Relaxed crystal structures

RaSrO2 (Fd-3m), relaxed in r2SCAN:
{"group": "Fd-3m", "origin": 2, "cell": {"a": 10.891}, "sites": [["Ra", "16c", 0, 0, 0], ["Sr", "16d", 0.5, 0.5, 0.5], ["O", "32e", 0.2577, 0.2577, 0.2577]]}

RaSrO2 (P63/mmc), relaxed in r2SCAN:
{"group": "P6_3/mmc", "cell": {"a": 3.787, "c": 12.745}, "sites": [["Sr", "2a", 0, 0, 0], ["Ra", "2d", "1/3", "2/3", 0.75], ["O", "4f", "1/3", "2/3", 0.1135]]}
